Relaxed structures: Bi(0001) on TaN-ended TaN(10−11) (tungsten carbide structure)

The metal film is strained to fit the substrate, and the learned potential PET-MAD placed it. DFT then relaxed the substrate's upper half and the film's two nearest planes, with the rest of the film rigid.

The substrate's slab alone (45 N and 45 Ta atoms), relaxed in r2SCAN+rVV10:
90
Lattice="-3.1341 8.2117 0 -10.2356 -5.4745 0 0 0 31.3609" pbc="T T F"
Ta -9.05 -1.887 5.5
Ta -4.941 -1.887 5.5
Ta -10.094 0.85 5.5
Ta -5.986 0.85 5.5
Ta -1.878 0.85 5.5
Ta -11.139 3.588 5.5
Ta -7.031 3.588 5.5
Ta -2.922 3.588 5.5
Ta -3.967 6.325 5.5
N -11.049 -2.65 5.837
N -6.94 -2.65 5.837
N -12.093 0.087 5.837
N -7.985 0.087 5.837
N -3.877 0.087 5.837
N -13.138 2.825 5.837
N -9.03 2.825 5.837
N -4.921 2.825 5.837
N -5.966 5.562 5.837
Ta -10.09 -3.852 7.373
Ta -11.134 -1.114 7.373
Ta -7.026 -1.114 7.373
Ta -2.918 -1.114 7.373
Ta -12.179 1.623 7.373
Ta -8.071 1.623 7.373
Ta -3.962 1.623 7.373
Ta -9.115 4.36 7.373
Ta -5.007 4.36 7.373
N -9.07 -1.894 7.665
N -4.961 -1.894 7.665
N -10.114 0.843 7.665
N -6.006 0.843 7.665
N -1.898 0.843 7.665
N -11.159 3.58 7.665
N -7.051 3.58 7.665
N -2.942 3.58 7.665
N -3.987 6.318 7.665
Ta -8.076 -3.082 9.279
Ta -9.12 -0.345 9.279
Ta -5.012 -0.345 9.279
Ta -0.904 -0.345 9.279
Ta -10.165 2.392 9.279
Ta -6.057 2.392 9.279
Ta -1.949 2.392 9.279
Ta -7.102 5.13 9.279
Ta -2.993 5.13 9.279
N -10.13 -3.866 9.597
N -11.175 -1.129 9.597
N -7.066 -1.129 9.597
N -2.958 -1.129 9.597
N -12.219 1.608 9.597
N -8.111 1.608 9.597
N -4.003 1.608 9.597
N -9.156 4.346 9.597
N -5.047 4.346 9.597
Ta -10.175 -2.314 11.195
Ta -6.067 -2.314 11.195
Ta -11.22 0.423 11.195
Ta -7.112 0.423 11.195
Ta -3.003 0.423 11.195
Ta -12.265 3.16 11.195
Ta -8.156 3.16 11.195
Ta -4.048 3.16 11.195
Ta -5.093 5.898 11.195
N -8.115 -3.095 11.507
N -9.16 -0.358 11.507
N -5.051 -0.358 11.507
N -0.943 -0.358 11.507
N -10.204 2.38 11.507
N -6.096 2.38 11.507
N -1.988 2.38 11.507
N -7.141 5.117 11.507
N -3.032 5.117 11.507
Ta -8.084 -1.514 13.068
Ta -3.975 -1.514 13.068
Ta -9.128 1.223 13.068
Ta -5.02 1.223 13.068
Ta -0.912 1.223 13.068
Ta -10.173 3.96 13.068
Ta -6.065 3.96 13.068
Ta -1.956 3.96 13.068
Ta -3.001 6.698 13.068
N -10.321 -2.368 13.331
N -6.212 -2.367 13.331
N -11.365 0.37 13.331
N -7.257 0.37 13.331
N -3.149 0.37 13.331
N -12.41 3.107 13.331
N -8.302 3.107 13.331
N -4.193 3.107 13.331
N -5.238 5.844 13.331

The strained film alone (36 Bi atoms), relaxed in r2SCAN+rVV10:
36
Lattice="-3.1341 8.2117 0 -10.2356 -5.4745 0 0 0 31.3609" pbc="T T F"
Bi -9.206 -2.559 15.129
Bi -1.86 -0.278 15.129
Bi -6.317 0.634 15.129
Bi -10.773 1.547 15.129
Bi -3.427 3.828 15.129
Bi -7.884 4.74 15.129
Bi -4.316 -0.988 16.787
Bi -8.773 -0.076 16.787
Bi -1.427 2.205 16.787
Bi -5.883 3.117 16.787
Bi -10.34 4.03 16.787
Bi -2.994 6.311 16.787
Bi -9.708 -4.761 19.409
Bi -6.818 -1.567 19.409
Bi -11.275 -0.655 19.409
Bi -3.929 1.626 19.409
Bi -8.385 2.538 19.409
Bi -5.496 5.732 19.409
Bi -9.267 -2.328 21.022
Bi -1.921 -0.047 21.022
Bi -6.377 0.866 21.022
Bi -10.834 1.778 21.022
Bi -3.488 4.059 21.022
Bi -7.944 4.972 21.022
Bi -4.37 -0.807 23.42
Bi -8.826 0.105 23.42
Bi -1.48 2.386 23.42
Bi -5.937 3.299 23.42
Bi -10.393 4.211 23.42
Bi -3.047 6.492 23.42
Bi -9.708 -4.761 25.033
Bi -6.818 -1.567 25.033
Bi -11.275 -0.655 25.033
Bi -3.929 1.626 25.033
Bi -8.385 2.538 25.033
Bi -5.496 5.732 25.033
